Relaxed structures from a DFT study of interstitial H in amorphous In-Ga-Zn oxide (In:Ga:Zn = 5:1:6)

They can include metastable forms and reference structures, such as a clean host or a free molecule. Learned potentials proposed many of the starting structures, and made any amorphous part.

A periodic cell (Ga6HIn30O90Zn36, charge +1), relaxed in r2SCAN:
163
Lattice="12.7801 0 0 0 12.7801 0 0 0 12.7801" pbc="T T T"
Zn 1.358 3.147 0.068
Zn 11.752 1.415 0.226
Zn 1.892 6.054 0.18
Zn 8.126 6.941 0.159
O 2.128 10.279 0.211
Zn 9.76 3.984 0.335
O 12.064 9.915 0.303
O 7.129 0.207 0.388
O 4.238 0.055 0.51
O 5.537 9.59 0.562
In 11.685 6.269 0.768
Zn 4.472 8.004 0.846
O 10.713 12.615 0.922
O 5.47 2.751 1.057
In 8.85 1.09 1.212
O 0.249 2.324 1.293
Zn 6.86 4.076 1.301
In 5.601 11.573 1.358
O 8.52 3.059 1.735
O 0.769 5.516 1.673
O 7.99 7.976 1.723
In 8.585 9.907 1.725
O 10.838 4.609 1.982
Zn 2.412 10.054 2.201
O 1.22 8.546 2.303
O 11.167 7.517 2.363
In 12.056 9.386 2.384
Zn 1.106 1.227 2.735
Ga 4.966 2.051 2.665
Zn 12.603 4.005 2.735
O 6.672 5.342 2.706
O 4.368 7.659 2.735
O 4.159 10.654 2.742
O 10.245 10.393 2.797
O 7.012 10.77 2.809
O 3.123 1.589 3.012
O 1.794 11.89 3.017
O 5.61 0.35 3.098
Zn 10.68 12.292 3.052
O 8.994 0.492 3.234
Zn 7.852 6.786 3.171
In 9.386 3.944 3.417
In 1.505 6.682 3.397
In 5.59 9.211 3.412
O 2.961 5.202 3.473
O 12.321 0.287 3.62
In 4.932 5.836 3.684
In 3.695 12.401 3.852
Zn 7.284 12.482 3.893
O 0.793 2.863 3.996
Ga 11.027 6.708 3.997
O 5.012 3.233 4.071
O 9.332 5.948 4.198
O 12.451 5.569 4.277
O 12.345 10.155 4.329
In 2.829 3.344 4.367
O 6.732 7.703 4.459
Ga 0.644 11.643 4.488
O 7.948 3.062 4.643
O 10.786 3.019 4.762
Zn 12.402 1.619 5.123
Zn 10.556 9.831 5.125
O 1.823 7.598 5.246
In 9.239 1.617 5.347
O 11.154 7.951 5.328
O 8.677 10.213 5.348
O 5.106 9.773 5.372
O 1.879 10.396 5.592
In 6.347 3.7 5.742
O 5.039 5.329 5.707
Zn 3.3 8.98 5.712
O 7.562 0.186 5.795
Zn 0.424 8.946 5.79
O 10.364 12.63 5.802
O 3.913 12.483 5.892
In 7.222 8.899 6.038
In 12.06 4.472 6.073
Zn 8.809 6.071 6.073
O 0.514 12.673 6.055
O 2.966 2.604 6.23
Ga 8.847 11.718 6.33
Zn 5.124 11.162 6.849
O 12.406 2.549 6.912
O 1.141 4.811 7.043
O 7.541 4.985 6.983
O 10.505 5.52 7.095
O 3.792 7.657 7.138
O 8.703 7.764 7.111
O 11.341 10.043 7.128
Zn 11.751 11.949 7.087
In 4.292 1.345 7.176
Zn 5.318 6.289 7.225
In 2.11 11.789 7.192
In 1.944 6.674 7.336
In 10.905 7.767 7.448
O 9.102 2.155 7.477
O 5.989 2.536 7.532
O 0.329 8.043 7.637
O 6.367 9.766 7.692
In 1.593 2.813 7.794
O 3.569 10.447 8.024
O 8.622 11.805 8.144
In 7.448 0.992 8.194
Zn 11.026 2.011 8.163
O 5.631 12.667 8.16
O 2.532 0.791 8.271
In 8.953 4.212 8.312
Zn 4.79 8.8 8.38
O 11.482 0.242 8.72
Zn 7.803 7.496 8.838
O 5.911 6.974 8.858
Zn 12.534 9.61 8.871
O 0.887 11.242 8.928
Zn 7.405 10.617 9.029
O 3.361 3.153 9.072
Zn 5.451 3.132 9.5
O 2.615 6.379 9.517
O 10.93 8.331 9.546
Zn 9.941 12.292 9.546
O 10.517 3.315 9.571
O 12.396 5.805 9.615
O 8.752 5.943 9.667
Zn 0.337 0.203 9.812
O 0.673 2.239 9.783
O 7.571 3.387 9.865
In 2.681 10.24 9.91
O 8.012 9.027 10.032
Zn 5.021 12.421 10.03
Zn 2.997 1.493 10.136
O 8.443 0.617 10.221
Zn 2.948 4.554 10.254
Zn 0.931 7.043 10.29
O 4.443 9.001 10.347
In 12.418 3.916 10.461
In 10.615 6.379 10.505
O 1.085 9.035 10.518
O 5.097 1.526 10.631
O 5.023 4.789 10.597
In 4.462 6.886 10.608
O 6.409 11.237 10.619
O 3.158 12.124 10.637
Zn 9.115 2.384 10.697
In 7.073 5.232 10.842
O 10.703 11.11 10.877
In 9.779 9.266 11.147
In 6.382 9.296 11.477
O 1.549 4.53 11.631
Zn 7.863 12.097 11.596
O 6.469 7.164 11.733
O 0.215 12.722 11.929
O 11.192 4.869 11.985
O 2.522 1.734 12.151
O 9.973 7.449 12.231
O 0.385 7.293 12.331
O 10.02 2.115 12.406
Ga 0.84 9.089 12.391
Ga 11.582 11.571 12.42
Zn 5.577 1.376 12.474
O 3.465 6.945 12.474
O 8.409 10.329 12.472
H 3.367 1.826 12.619
In 2.359 12.318 12.552
O 8.035 4.982 12.689

A periodic cell (Ga6HIn30O90Zn36, charge +1), relaxed in HSE06:
163
Lattice="12.7801 0 0 0 12.7801 0 0 0 12.7801" pbc="T T T"
Zn 1.399 3.116 0.064
Zn 8.141 6.947 0.14
Zn 11.75 1.408 0.234
Zn 1.92 6.054 0.179
O 2.119 10.278 0.231
Zn 9.766 3.995 0.348
O 12.08 9.922 0.311
O 7.138 0.209 0.393
O 4.232 0.033 0.494
O 5.54 9.6 0.527
In 11.729 6.248 0.779
Zn 4.524 7.984 0.851
O 10.703 12.622 0.895
O 5.476 2.746 1.073
In 8.846 1.106 1.21
O 0.263 2.315 1.282
Zn 6.869 4.077 1.318
In 5.587 11.558 1.354
O 0.795 5.52 1.687
O 8.031 7.956 1.716
In 8.559 9.892 1.708
O 8.532 3.068 1.754
O 10.856 4.601 1.988
Zn 2.391 10.061 2.219
O 11.197 7.488 2.364
O 1.207 8.545 2.351
In 12.038 9.369 2.381
Zn 1.096 1.217 2.742
Ga 4.965 2.049 2.676
Zn 12.624 3.999 2.734
O 6.638 5.362 2.697
O 4.41 7.657 2.741
O 10.236 10.388 2.728
O 4.156 10.655 2.736
O 6.998 10.76 2.794
O 3.127 1.586 3.018
Zn 10.675 12.278 3.015
O 5.599 0.344 3.091
O 1.797 11.891 3.052
O 8.999 0.499 3.213
Zn 7.828 6.79 3.179
In 9.411 3.938 3.425
In 1.483 6.679 3.423
O 2.939 5.2 3.519
In 5.574 9.227 3.452
O 12.31 0.273 3.617
In 4.903 5.814 3.662
In 3.697 12.399 3.846
Zn 7.293 12.493 3.863
O 0.8 2.85 3.998
Ga 11.022 6.698 4.001
O 5.007 3.222 4.086
O 9.331 5.938 4.192
O 12.443 5.559 4.293
O 12.318 10.162 4.31
In 2.828 3.322 4.37
O 6.783 7.785 4.462
Ga 0.625 11.639 4.497
O 7.958 3.076 4.642
O 10.781 3.018 4.778
Zn 12.39 1.615 5.122
Zn 10.575 9.822 5.173
O 1.792 7.592 5.263
O 11.151 7.934 5.339
In 9.228 1.636 5.36
O 5.049 9.779 5.375
O 8.708 10.239 5.364
O 1.836 10.398 5.619
In 6.363 3.706 5.744
O 5.116 5.361 5.67
Zn 3.262 8.988 5.731
O 7.569 0.199 5.769
Zn 0.4 8.95 5.801
O 10.364 12.674 5.829
O 3.893 12.503 5.88
In 12.067 4.47 6.086
Zn 8.832 6.052 6.081
In 7.284 8.914 6.05
O 0.512 12.681 6.053
O 2.979 2.645 6.25
Ga 8.851 11.754 6.326
Zn 5.106 11.168 6.832
O 12.416 2.559 6.915
O 7.578 4.953 6.987
O 1.128 4.817 7.074
O 10.528 5.518 7.103
O 3.752 7.648 7.148
O 8.719 7.752 7.116
O 11.371 10.047 7.123
Zn 11.756 11.965 7.094
In 4.29 1.352 7.16
Zn 5.273 6.316 7.205
In 2.104 11.804 7.189
In 1.918 6.676 7.345
O 9.091 2.152 7.491
O 5.983 2.532 7.52
In 10.916 7.732 7.458
O 0.314 8.027 7.654
O 6.369 9.772 7.654
In 1.597 2.822 7.802
O 3.557 10.447 8.004
O 8.611 11.817 8.135
O 5.633 12.681 8.142
In 7.443 0.996 8.197
Zn 11.033 2.019 8.165
O 2.542 0.801 8.261
In 8.946 4.201 8.336
Zn 4.795 8.803 8.358
O 11.474 0.248 8.732
O 5.898 6.997 8.829
Zn 7.799 7.48 8.84
Zn 12.529 9.611 8.86
O 0.889 11.245 8.915
Zn 7.389 10.621 9.006
O 3.35 3.164 9.085
Zn 5.445 3.133 9.504
O 2.615 6.39 9.53
O 10.91 8.325 9.532
Zn 9.932 12.29 9.544
O 10.516 3.321 9.575
O 12.385 5.819 9.643
O 8.752 5.934 9.68
Zn 0.322 0.204 9.822
O 0.656 2.263 9.779
O 7.569 3.391 9.878
In 2.678 10.229 9.877
O 7.998 9.035 10.011
Zn 5.022 12.423 10.015
Zn 3.01 1.498 10.129
O 8.434 0.614 10.216
Zn 2.95 4.572 10.263
Zn 0.935 7.05 10.304
O 4.436 9 10.326
In 12.415 3.935 10.461
In 10.606 6.387 10.515
O 1.089 9.05 10.522
O 5.093 1.523 10.636
O 5.041 4.81 10.578
In 4.474 6.895 10.599
O 6.407 11.236 10.602
O 3.159 12.094 10.616
Zn 9.117 2.373 10.698
In 7.078 5.224 10.857
O 10.681 11.101 10.883
In 9.753 9.266 11.122
In 6.375 9.302 11.452
O 1.549 4.52 11.646
Zn 7.848 12.089 11.6
O 6.484 7.174 11.704
O 0.212 12.7 11.921
O 11.201 4.887 11.993
O 2.526 1.689 12.142
O 9.975 7.471 12.205
O 0.414 7.3 12.35
O 10.012 2.129 12.418
Ga 0.838 9.101 12.388
Ga 11.574 11.56 12.416
Zn 5.579 1.371 12.487
O 3.515 6.916 12.479
O 8.396 10.313 12.461
In 2.368 12.28 12.517
H 3.367 1.733 12.617
O 8.034 4.982 12.69

A periodic cell (Ga6HIn30O90Zn36, charge -1), relaxed in r2SCAN:
163
Lattice="12.7801 0 0 0 12.7801 0 0 0 12.7801" pbc="T T T"
Zn 8.272 6.926 0.123
O 2.234 10.202 0.208
Zn 1.982 3.101 0.279
Zn 9.851 3.923 0.276
O 12.09 9.808 0.359
O 7.323 12.776 0.448
Zn 2.236 5.648 0.471
O 5.556 9.581 0.582
O 4.226 12.752 0.612
In 11.789 6.202 0.72
Zn 4.447 8.032 0.773
O 10.753 12.575 1.007
O 5.533 2.681 1.084
H 3.039 4.084 1.058
In 8.97 1.009 1.157
O 0.429 2.286 1.184
Zn 6.921 4.012 1.221
In 5.742 11.618 1.345
O 8.582 2.993 1.666
O 8.072 7.875 1.726
In 8.628 9.823 1.709
O 0.779 5.53 1.776
O 10.898 4.541 1.941
Zn 2.466 10.055 2.195
O 11.165 7.487 2.279
O 1.277 8.549 2.408
In 12.113 9.322 2.417
Zn 12.697 3.884 2.587
O 6.657 5.275 2.641
Zn 1.132 1.176 2.661
Ga 5.104 1.987 2.709
O 4.383 7.627 2.667
O 4.211 10.65 2.725
O 10.276 10.345 2.824
O 7.062 10.684 2.789
O 3.225 1.537 3.038
O 1.839 11.884 3.036
Zn 10.731 12.3 3.031
O 5.732 0.293 3.197
Zn 7.812 6.71 3.153
O 9.036 0.464 3.265
In 5.598 9.179 3.33
In 9.412 3.888 3.351
In 1.461 6.647 3.473
O 12.374 0.262 3.639
O 2.967 5.228 3.57
In 4.943 5.812 3.629
In 3.769 12.365 3.845
Ga 10.972 6.695 3.91
O 0.843 2.812 3.988
Zn 7.434 12.271 4.009
O 5.074 3.226 4.071
O 9.312 5.883 4.151
In 2.889 3.299 4.267
O 12.402 5.613 4.267
O 12.379 10.175 4.345
O 6.733 7.707 4.424
Ga 0.7 11.659 4.516
O 7.954 3.062 4.616
O 10.795 3.016 4.729
Zn 10.403 9.842 4.831
Zn 12.322 1.607 5.083
O 11.007 8.006 5.191
O 8.504 10.39 5.184
In 9.223 1.583 5.305
O 1.839 7.618 5.277
O 5.093 9.784 5.324
O 1.922 10.43 5.629
In 6.373 3.722 5.75
O 5.112 5.383 5.666
Zn 0.473 8.978 5.668
Zn 3.313 8.973 5.7
O 10.46 12.747 5.841
O 7.696 0.129 5.913
O 3.872 12.497 5.914
In 11.951 4.521 6.009
Zn 8.774 6.119 6.017
In 7.166 9.003 5.959
O 0.541 12.671 6.109
O 3.232 2.811 6.24
Ga 9.153 11.562 6.465
O 1.104 4.931 6.784
Zn 5.077 11.148 6.847
O 12.366 2.575 6.878
O 10.723 10.253 6.877
O 7.564 4.998 6.968
O 10.472 5.618 7.044
O 8.615 7.833 7.019
Zn 11.8 11.906 7.13
In 4.324 1.326 7.179
Zn 5.272 6.317 7.209
O 3.746 7.687 7.177
In 10.765 8.038 7.316
In 2.089 11.806 7.29
O 9.132 2.23 7.42
In 1.568 2.94 7.406
In 1.837 6.746 7.41
O 0.202 8.211 7.493
O 5.997 2.549 7.596
O 6.322 9.771 7.681
In 7.514 0.92 7.993
O 3.549 10.487 8.099
O 5.611 12.663 8.14
Zn 11.005 1.958 8.163
In 9.048 4.279 8.247
O 8.612 11.764 8.214
O 2.498 0.958 8.262
Zn 4.793 8.791 8.402
O 11.362 0.174 8.736
Zn 7.792 7.546 8.786
O 5.923 6.922 8.855
O 0.74 11.137 8.886
Zn 12.673 9.37 9.107
Zn 7.277 10.688 9.062
O 1.839 3.368 9.366
O 10.648 3.422 9.458
O 2.703 6.383 9.49
O 10.95 8.389 9.456
Zn 5.855 2.972 9.634
O 12.561 5.835 9.6
O 8.828 6.04 9.586
Zn 9.813 12.284 9.7
O 7.738 3.529 9.889
O 8.002 9.076 9.955
In 2.758 10.144 10.019
Zn 4.829 12.466 9.955
Zn 12.761 12.589 10.05
O 8.421 0.829 10.053
Zn 2.086 1.553 10.153
Zn 3.02 4.519 10.313
In 12.657 3.887 10.436
O 5.005 4.618 10.444
In 10.737 6.337 10.401
O 4.527 8.975 10.371
Zn 9.324 2.472 10.631
In 4.529 6.856 10.609
O 1.182 8.935 10.576
O 6.319 11.33 10.634
O 3.061 12.076 10.591
O 5.525 1.409 10.731
O 0.051 1.793 10.685
Zn 1.16 6.742 10.654
In 7.158 5.32 10.791
O 10.755 11.124 10.939
In 9.786 9.247 11.081
Zn 7.12 0.222 11.358
In 6.511 9.376 11.537
O 1.563 4.581 11.675
O 6.506 7.148 11.687
O 11.255 4.849 11.923
O 2.711 1.669 11.979
O 10.06 7.404 12.109
O 0.304 12.382 12.064
O 10.128 2.053 12.345
O 0.508 7.253 12.438
Zn 12.087 1.534 12.545
Zn 4.651 1.685 12.469
O 3.493 6.866 12.455
Ga 0.909 9.034 12.463
O 8.422 9.986 12.482
Ga 11.548 11.48 12.582
In 2.4 12.323 12.563
O 8.093 4.968 12.65

A periodic cell (Ga6HIn30O90Zn36, charge -1), relaxed in HSE06:
163
Lattice="12.7801 0 0 0 12.7801 0 0 0 12.7801" pbc="T T T"
Zn 8.298 6.929 0.109
Zn 1.949 3.061 0.246
O 2.231 10.203 0.214
Zn 9.851 3.943 0.292
O 12.103 9.837 0.375
Zn 2.323 5.581 0.495
O 7.327 12.775 0.451
O 5.559 9.581 0.557
O 4.229 12.713 0.587
In 11.853 6.181 0.729
Zn 4.497 8.002 0.786
H 3.063 4.021 1.044
O 10.798 12.652 0.955
O 5.54 2.661 1.108
In 8.954 1.028 1.155
O 0.426 2.268 1.195
Zn 6.926 4.004 1.25
In 5.741 11.602 1.346
O 8.592 3.001 1.698
O 8.14 7.842 1.734
In 8.612 9.796 1.711
O 0.822 5.522 1.775
O 10.925 4.532 1.949
Zn 2.455 10.061 2.201
O 11.209 7.464 2.271
O 1.276 8.546 2.449
In 12.116 9.306 2.411
Zn 12.72 3.865 2.582
O 6.617 5.288 2.639
Zn 1.131 1.166 2.683
Ga 5.11 1.966 2.728
O 4.42 7.623 2.682
O 4.215 10.645 2.729
O 10.282 10.349 2.776
O 7.056 10.664 2.782
Zn 10.745 12.307 2.973
O 3.236 1.522 3.05
O 1.848 11.877 3.068
O 5.73 0.27 3.2
O 9.052 0.46 3.245
Zn 7.783 6.705 3.165
In 9.447 3.883 3.364
In 5.583 9.19 3.373
In 1.451 6.637 3.487
O 12.373 0.246 3.635
O 2.956 5.21 3.585
In 4.916 5.797 3.623
Ga 10.963 6.695 3.904
In 3.771 12.354 3.851
O 0.858 2.801 3.995
Zn 7.456 12.27 3.998
O 5.077 3.184 4.103
O 9.311 5.875 4.139
In 2.897 3.277 4.273
O 12.397 5.628 4.28
O 12.374 10.169 4.329
O 6.778 7.772 4.434
Ga 0.691 11.654 4.529
O 7.977 3.068 4.618
O 10.806 3.013 4.738
Zn 10.407 9.859 4.811
Zn 12.326 1.583 5.102
O 10.967 8.011 5.181
O 8.522 10.43 5.189
In 9.231 1.593 5.314
O 1.828 7.609 5.28
O 5.073 9.78 5.342
O 5.157 5.382 5.635
In 6.398 3.717 5.745
Zn 0.47 8.977 5.66
Zn 3.291 8.976 5.724
O 1.9 10.428 5.655
O 10.487 0.019 5.897
O 7.72 0.149 5.906
O 3.86 12.5 5.914
In 11.952 4.526 6.011
Zn 8.791 6.123 6.019
In 7.206 9.039 5.966
O 0.555 12.685 6.099
O 3.208 2.81 6.249
Ga 9.194 11.589 6.473
O 1.091 4.946 6.803
O 12.373 2.597 6.884
O 10.724 10.273 6.864
Zn 5.05 11.143 6.858
O 7.576 4.994 6.96
O 10.472 5.599 7.037
O 8.619 7.841 7.026
In 4.309 1.327 7.167
Zn 5.249 6.309 7.187
O 3.721 7.662 7.18
Zn 11.846 11.905 7.21
In 10.752 8.081 7.305
In 2.081 11.811 7.301
O 9.103 2.25 7.421
In 1.561 2.962 7.409
In 1.814 6.755 7.411
O 0.186 8.202 7.483
O 5.982 2.538 7.579
O 6.316 9.771 7.666
In 7.505 0.918 7.971
Zn 10.982 1.985 8.136
O 3.513 10.457 8.105
O 5.598 12.672 8.126
In 9.043 4.29 8.248
O 8.597 11.769 8.205
O 2.504 0.961 8.272
Zn 4.814 8.754 8.382
O 11.315 0.228 8.773
O 5.912 6.927 8.828
Zn 7.789 7.535 8.792
O 0.588 11.196 8.75
Zn 12.681 9.381 9.082
Zn 7.262 10.692 9.05
O 1.812 3.38 9.363
O 10.942 8.402 9.436
O 10.633 3.434 9.459
O 2.701 6.404 9.508
Zn 5.856 2.974 9.629
O 12.551 5.832 9.631
O 8.831 6.036 9.596
Zn 9.782 12.298 9.702
O 7.726 3.545 9.883
O 7.992 9.084 9.946
Zn 4.826 12.483 9.947
O 8.384 0.837 10.04
In 2.845 10.087 10.05
Zn 12.723 12.605 10.048
Zn 2.06 1.584 10.154
Zn 3.001 4.534 10.297
O 5.003 4.625 10.432
In 10.735 6.358 10.4
O 4.567 8.937 10.365
In 12.629 3.893 10.455
Zn 9.306 2.47 10.612
In 4.554 6.83 10.61
O 1.187 9.008 10.558
O 6.305 11.323 10.627
O 3.059 12.026 10.563
O 5.513 1.414 10.734
O 0.042 1.823 10.742
Zn 1.165 6.711 10.689
In 7.176 5.309 10.81
O 10.711 11.13 10.955
In 9.768 9.255 11.06
Zn 7.101 0.215 11.357
In 6.526 9.377 11.533
O 1.558 4.585 11.681
O 6.527 7.139 11.664
O 11.255 4.881 11.938
O 2.719 1.637 11.967
O 0.32 12.342 12.015
O 10.052 7.431 12.068
O 10.08 2.084 12.346
O 0.495 7.299 12.424
Ga 0.895 9.072 12.437
Zn 4.656 1.667 12.487
O 3.546 6.83 12.464
O 8.417 9.96 12.489
In 2.411 12.301 12.52
Zn 12.035 1.524 12.585
Ga 11.552 11.485 12.567
O 8.09 4.964 12.662

A periodic cell (Ga6HIn30O90Zn36, charge -1), relaxed in r2SCAN:
163
Lattice="12.7801 0 0 0 12.7801 0 0 0 12.7801" pbc="T T T"
Zn 1.984 5.887 0.192
Zn 8.258 6.967 0.191
O 2.299 10.138 0.188
Zn 9.763 3.96 0.294
O 12.126 9.807 0.306
O 7.359 12.679 0.576
In 11.711 6.219 0.687
O 5.568 9.585 0.652
O 4.194 12.735 0.721
Zn 4.413 8.075 0.862
O 10.906 12.702 0.904
In 8.93 1.032 1.224
O 0.316 2.296 1.265
O 5.353 2.748 1.27
Zn 6.835 3.997 1.314
In 5.701 11.603 1.458
O 0.778 5.48 1.647
O 8.501 2.999 1.718
O 8.085 7.864 1.833
In 8.597 9.828 1.789
O 10.835 4.581 1.918
O 11.156 7.518 2.246
Zn 2.448 10.05 2.205
O 1.265 8.501 2.285
In 12.118 9.337 2.37
Zn 12.633 3.91 2.61
Zn 1.146 1.238 2.727
O 4.37 7.582 2.746
O 6.586 5.232 2.772
O 10.315 10.409 2.768
O 4.18 10.605 2.816
Ga 4.957 1.947 2.863
O 7.039 10.666 2.882
O 1.823 11.838 3.007
Zn 10.775 12.341 2.965
O 3.114 1.482 3.239
Zn 7.698 6.708 3.239
O 5.658 0.261 3.296
O 9.062 0.436 3.281
In 9.354 3.929 3.365
In 1.472 6.604 3.382
In 5.58 9.15 3.421
O 2.881 5.082 3.535
O 12.373 0.295 3.649
In 4.827 5.723 3.702
Ga 10.94 6.727 3.875
O 0.752 2.86 4.026
In 3.713 12.281 4.024
Zn 7.414 12.271 4.065
O 12.387 5.637 4.176
O 9.289 5.92 4.155
O 4.921 3.141 4.256
O 12.4 10.154 4.306
Ga 0.668 11.674 4.471
O 7.918 3.047 4.607
In 2.756 3.259 4.559
O 6.716 7.729 4.566
O 10.755 3.049 4.686
Zn 10.451 9.876 4.829
Zn 12.373 1.592 5.184
O 1.901 7.622 5.168
O 11.018 8.023 5.168
O 8.583 10.432 5.186
In 9.23 1.605 5.308
O 5.143 9.915 5.379
O 1.993 10.404 5.505
Zn 0.519 8.954 5.594
O 4.971 5.288 5.735
Zn 3.396 8.993 5.683
In 6.351 3.675 5.763
O 7.737 0.118 5.927
In 11.912 4.53 5.923
O 10.523 0.072 5.971
Zn 8.758 6.188 6.022
In 7.206 9.115 6.01
O 0.565 12.635 6.085
O 3.82 12.578 6.103
O 2.737 2.606 6.506
Ga 9.228 11.604 6.486
O 1.067 5.043 6.716
O 12.313 2.663 6.874
O 7.483 5.092 6.937
O 10.765 10.28 6.878
O 10.444 5.629 7.019
Zn 5.073 11.248 6.99
O 3.834 7.679 7.103
O 8.638 7.889 7.05
Zn 5.43 6.248 7.209
In 2.081 11.67 7.21
In 1.931 6.802 7.271
In 10.793 8.05 7.298
Zn 11.871 11.912 7.262
O 9.067 2.281 7.406
O 0.249 8.222 7.437
In 4.157 1.492 7.502
O 6.024 2.491 7.48
O 6.349 9.858 7.739
In 1.34 3.316 7.883
In 7.458 0.938 7.988
Zn 10.931 2.01 8.078
O 3.504 10.362 8.103
In 8.943 4.298 8.227
O 8.647 11.799 8.223
O 5.538 12.74 8.291
Zn 4.88 8.734 8.374
O 2.397 0.502 8.698
O 0.573 11.151 8.709
O 11.42 0.322 8.83
Zn 7.819 7.565 8.814
O 5.953 6.954 8.854
Zn 12.677 9.387 9.055
Zn 7.385 10.686 9.124
O 3.753 2.822 9.281
H 2.748 12.666 9.426
O 10.537 3.431 9.461
O 2.751 6.326 9.45
O 10.983 8.385 9.461
O 12.521 5.851 9.574
O 8.805 6.024 9.605
Zn 9.856 12.345 9.697
Zn 5.684 2.955 9.816
O 7.616 3.528 9.863
O 8.07 9.065 9.996
Zn 0.104 12.672 9.997
O 8.415 0.819 10.059
Zn 3.158 4.472 10.149
In 2.904 10.012 10.074
Zn 2.192 1.928 10.183
Zn 5.022 12.493 10.163
In 12.481 3.902 10.365
In 10.701 6.367 10.388
Zn 1.143 6.845 10.432
O 4.652 8.935 10.384
O 1.21 8.942 10.533
Zn 9.195 2.501 10.614
O 3.248 11.924 10.646
O 5.108 4.784 10.731
In 4.585 6.854 10.689
O 6.465 11.298 10.726
In 7.179 5.317 10.868
O 10.723 11.138 10.941
O 5.693 1.373 11.014
O 0.148 1.981 11.035
In 9.834 9.252 11.125
Zn 7.266 0.191 11.483
O 1.753 4.466 11.587
In 6.577 9.368 11.616
O 6.585 7.197 11.756
O 11.225 4.843 11.899
O 0.43 12.245 11.881
O 2.746 1.613 12.023
O 10.08 7.382 12.146
O 0.486 7.217 12.321
O 9.955 2.101 12.364
O 3.455 6.981 12.476
Ga 0.947 9.004 12.452
Ga 11.638 11.495 12.502
Zn 4.651 1.677 12.612
O 8.476 9.922 12.557
In 2.44 12.275 12.557
Zn 11.837 1.544 12.705
Zn 1.474 2.898 12.674
O 8.049 4.987 12.752

A periodic cell (Ga6HIn30O90Zn36, charge -1), relaxed in HSE06:
163
Lattice="12.7801 0 0 0 12.7801 0 0 0 12.7801" pbc="T T T"
Zn 2.019 5.877 0.212
Zn 8.273 6.989 0.173
O 2.283 10.146 0.217
Zn 9.743 3.993 0.317
O 12.145 9.829 0.318
O 5.571 9.605 0.622
O 7.351 12.686 0.578
In 11.749 6.21 0.699
O 4.175 12.715 0.71
Zn 4.454 8.072 0.876
O 10.903 12.718 0.874
In 8.886 1.066 1.234
O 0.324 2.302 1.286
O 5.348 2.743 1.268
Zn 6.82 4.019 1.329
In 5.689 11.601 1.451
O 8.485 3.026 1.749
O 0.797 5.49 1.668
O 8.142 7.858 1.831
In 8.58 9.827 1.779
O 10.849 4.579 1.929
O 11.188 7.497 2.248
Zn 2.437 10.063 2.228
O 1.258 8.507 2.35
In 12.111 9.326 2.365
Zn 12.659 3.899 2.602
Zn 1.144 1.236 2.74
O 10.307 10.402 2.741
O 6.543 5.27 2.76
O 4.396 7.61 2.764
O 4.185 10.621 2.824
Ga 4.956 1.956 2.862
O 7.032 10.669 2.868
Zn 10.771 12.344 2.923
O 1.833 11.85 3.048
O 3.121 1.491 3.24
Zn 7.686 6.719 3.232
O 5.653 0.269 3.285
O 9.065 0.452 3.261
In 9.38 3.928 3.376
In 1.451 6.602 3.411
In 5.571 9.181 3.457
O 12.366 0.282 3.644
O 2.874 5.097 3.577
In 4.807 5.749 3.703
Ga 10.931 6.721 3.876
O 0.77 2.857 4.038
In 3.716 12.303 4.015
Zn 7.417 12.295 4.04
O 9.281 5.915 4.146
O 12.377 5.643 4.205
O 4.924 3.135 4.26
O 12.386 10.153 4.293
Ga 0.652 11.667 4.475
O 7.942 3.061 4.617
In 2.769 3.253 4.56
O 6.741 7.776 4.555
O 10.759 3.044 4.693
Zn 10.439 9.875 4.81
Zn 12.373 1.597 5.174
O 1.887 7.607 5.19
O 10.989 8.019 5.166
O 8.578 10.437 5.19
In 9.234 1.617 5.32
O 5.127 9.904 5.399
O 1.962 10.391 5.526
Zn 0.508 8.95 5.589
In 6.364 3.68 5.747
O 5.019 5.303 5.71
Zn 3.376 8.998 5.726
O 7.749 0.13 5.91
In 11.907 4.531 5.938
O 10.516 0.083 5.97
Zn 8.771 6.17 6.029
In 7.226 9.116 6.016
O 0.564 12.634 6.08
O 3.81 12.585 6.09
O 2.747 2.626 6.511
Ga 9.224 11.618 6.472
O 1.043 5.039 6.762
O 12.308 2.668 6.872
O 7.498 5.07 6.943
O 10.755 10.285 6.864
O 10.439 5.599 7.023
Zn 5.065 11.246 6.985
O 3.812 7.653 7.122
O 8.64 7.881 7.053
Zn 5.414 6.235 7.215
In 2.085 11.68 7.191
Zn 11.868 11.913 7.241
In 1.912 6.794 7.269
In 10.777 8.082 7.288
O 9.071 2.274 7.418
O 6.037 2.463 7.42
O 0.228 8.194 7.429
In 4.168 1.506 7.49
O 6.353 9.846 7.726
In 1.326 3.298 7.881
In 7.458 0.938 7.969
Zn 10.94 2.008 8.088
O 3.495 10.347 8.067
In 8.943 4.288 8.236
O 8.642 11.807 8.206
O 5.54 12.746 8.273
Zn 4.897 8.711 8.365
O 2.41 0.485 8.695
O 0.578 11.111 8.662
O 11.435 0.311 8.831
Zn 7.825 7.552 8.822
O 5.957 6.945 8.852
Zn 12.691 9.346 9.044
Zn 7.387 10.681 9.104
O 3.792 2.826 9.268
O 10.969 8.386 9.443
H 2.761 12.648 9.413
O 10.532 3.423 9.47
O 2.76 6.323 9.468
O 12.513 5.844 9.619
O 8.814 6.013 9.615
Zn 9.856 12.347 9.681
Zn 5.688 2.952 9.861
O 7.611 3.537 9.869
O 8.074 9.07 9.987
In 2.91 9.984 10.024
Zn 0.102 12.562 9.966
O 8.413 0.812 10.052
Zn 2.193 1.942 10.139
Zn 5.028 12.489 10.146
Zn 3.173 4.469 10.163
In 12.457 3.909 10.392
In 10.698 6.385 10.396
O 4.645 8.921 10.365
Zn 1.162 6.811 10.468
O 1.223 8.945 10.532
Zn 9.182 2.495 10.616
O 3.262 11.877 10.614
O 5.126 4.798 10.747
In 4.592 6.853 10.698
O 6.469 11.289 10.707
In 7.186 5.322 10.872
O 10.718 11.137 10.944
O 5.691 1.354 11.026
O 0.098 2.04 11.133
In 9.824 9.264 11.114
Zn 7.261 0.173 11.477
O 1.777 4.469 11.606
In 6.581 9.375 11.602
O 6.599 7.213 11.734
O 0.449 12.208 11.834
O 11.21 4.876 11.919
O 2.74 1.579 11.973
O 10.093 7.416 12.126
O 0.516 7.231 12.347
O 9.896 2.13 12.396
Ga 0.948 9.023 12.44
O 3.5 6.964 12.496
Ga 11.65 11.506 12.492
In 2.456 12.249 12.504
Zn 4.635 1.661 12.618
Zn 1.451 2.849 12.632
O 8.469 9.912 12.553
Zn 11.783 1.589 12.752
O 8.037 5.005 12.751
